Relaxed surfaces of BaNi2P8 (I4/mmm)

Miller indices refer to the conventional cell with roughly a = 6.6 Å, c = 9.8 Å. A slab's termination, or an adsorbate's site, needn't be the most stable one. Unless it was free, the lattice is the bulk crystal's, which may come from another functional.

A (001) slab (3 Ba, 6 Ni and 24 P atoms), relaxed in r2SCAN with the first 11 atoms held:
33
Lattice="6.6803 0 0 0.0752 6.6798 0 0 0 28.8986" pbc="T T F"
Ba 0 0 12.65
P 3.33 1.75 13.802
P 1.787 3.31 13.802
P 4.968 3.37 13.802
P 3.426 4.93 13.802
Ni 3.34 0 15.025
Ni 0.038 3.34 15.025
P 1.59 0.03 16.248
P 0.048 1.59 16.248
P 6.708 5.09 16.248
P 5.165 6.65 16.248
Ba 3.378 3.34 8.923
P 5.156 0.001 9.089
P 6.697 1.524 9.089
P 0.059 5.156 9.089
P 1.6 6.679 9.089
Ni 3.34 0 10.302
Ni 0.038 3.34 10.302
P 3.144 1.609 11.633
P 1.645 3.126 11.633
P 5.111 3.554 11.633
P 3.611 5.07 11.633
Ba 3.378 3.34 18.068
P 1.656 0.127 18.454
P 0.145 1.655 18.454
P 6.61 5.025 18.454
P 5.099 6.553 18.454
Ni 3.34 0 19.705
Ni 0.038 3.34 19.705
P 3.361 1.815 20.914
P 1.853 3.34 20.914
P 4.903 3.34 20.914
P 3.395 4.865 20.914

A (001) slab (6 Ba, 12 Ni and 48 P atoms), relaxed in r2SCAN with the first 24 atoms held:
66
Lattice="6.6803 0 0 -0.1505 13.3597 0 0 0 30.0506" pbc="T T F"
Ba 0 0 12.65
Ba -0.075 6.68 12.65
P 3.35 1.75 13.802
P 4.893 3.31 13.802
P 1.712 3.37 13.802
P 3.255 4.93 13.802
P 3.275 8.43 13.802
P 1.637 10.05 13.802
P 4.818 9.99 13.802
P 3.179 11.61 13.802
Ni 3.34 0 15.025
Ni -0.038 3.34 15.025
Ni 3.265 6.68 15.025
Ni -0.113 10.02 15.025
P 5.09 0.03 16.248
P 6.632 1.59 16.248
P -0.027 5.09 16.248
P 1.515 6.65 16.248
P 5.015 6.71 16.248
P 6.557 8.27 16.248
P -0.103 11.77 16.248
P 1.44 13.33 16.248
Ba 3.303 3.34 17.4
Ba 3.227 10.02 17.4
Ba 3.696 10.516 8.838
P 1.594 0.016 8.981
P 6.524 8.206 8.978
P 0.041 1.572 9.071
P 1.39 6.687 9.172
P 5.056 6.66 9.312
P 6.586 5.183 9.4
P -0.057 11.903 9.439
P 5.271 0.064 9.497
Ni -0.02 9.952 10.302
Ni 3.328 0.064 10.353
Ni -0.009 3.306 10.416
Ni 3.186 6.738 10.366
P 3.289 8.445 11.546
P 3.38 1.765 11.587
P 4.939 3.272 11.589
P 1.707 3.422 11.586
P 3.208 5.005 11.591
P 1.666 10.036 11.55
P 5.171 9.486 11.719
P 2.667 11.936 11.729
P 0.485 4.764 18.321
P 4.662 7.213 18.331
P 5.044 0.068 18.461
P 6.603 1.575 18.463
P 1.486 6.664 18.5
P 6.543 8.255 18.505
P -0.056 11.694 18.459
P 1.445 13.277 18.465
Ni 3.311 0.034 19.635
Ni -0.026 3.276 19.698
Ni 3.172 6.747 19.748
Ni -0.034 9.962 19.685
P 4.711 3.276 20.553
P 3.209 4.797 20.612
P 4.776 10.039 20.738
P 3.247 11.517 20.65
P 1.762 10.012 20.879
P 3.261 1.768 20.98
P 1.709 3.324 21.069
P 3.308 8.493 21.072
Ba 6.137 6.183 21.212

A (001) slab (3 Ba, 6 Ni and 24 P atoms), relaxed in r2SCAN with the first 11 atoms held:
33
Lattice="6.7178 0 0 0 6.7178 0 0 0 28.7941" pbc="T T F"
Ba 3.359 3.359 12.597
P 1.629 0 13.694
P 5.089 0 13.694
P 0 1.629 13.694
P 0 5.089 13.694
Ni 3.359 0 14.945
Ni 0 3.359 14.945
P 3.359 1.73 16.197
P 1.73 3.359 16.197
P 4.988 3.359 16.197
P 3.359 4.988 16.197
Ba 0 0 8.801
P 3.359 1.835 9.107
P 1.835 3.359 9.107
P 4.883 3.359 9.107
P 3.359 4.883 9.107
Ni 3.359 0 10.278
Ni 0 3.359 10.278
P 1.658 0 11.533
P 5.06 0 11.533
P 0 1.658 11.533
P 0 5.06 11.533
Ba 0 0 17.861
P 3.359 1.751 18.431
P 1.751 3.359 18.431
P 4.966 3.359 18.431
P 3.359 4.966 18.431
Ni 3.359 0 19.579
Ni 0 3.359 19.579
P 1.522 0 20.75
P 5.196 0 20.75
P 0 1.522 20.75
P 0 5.196 20.75
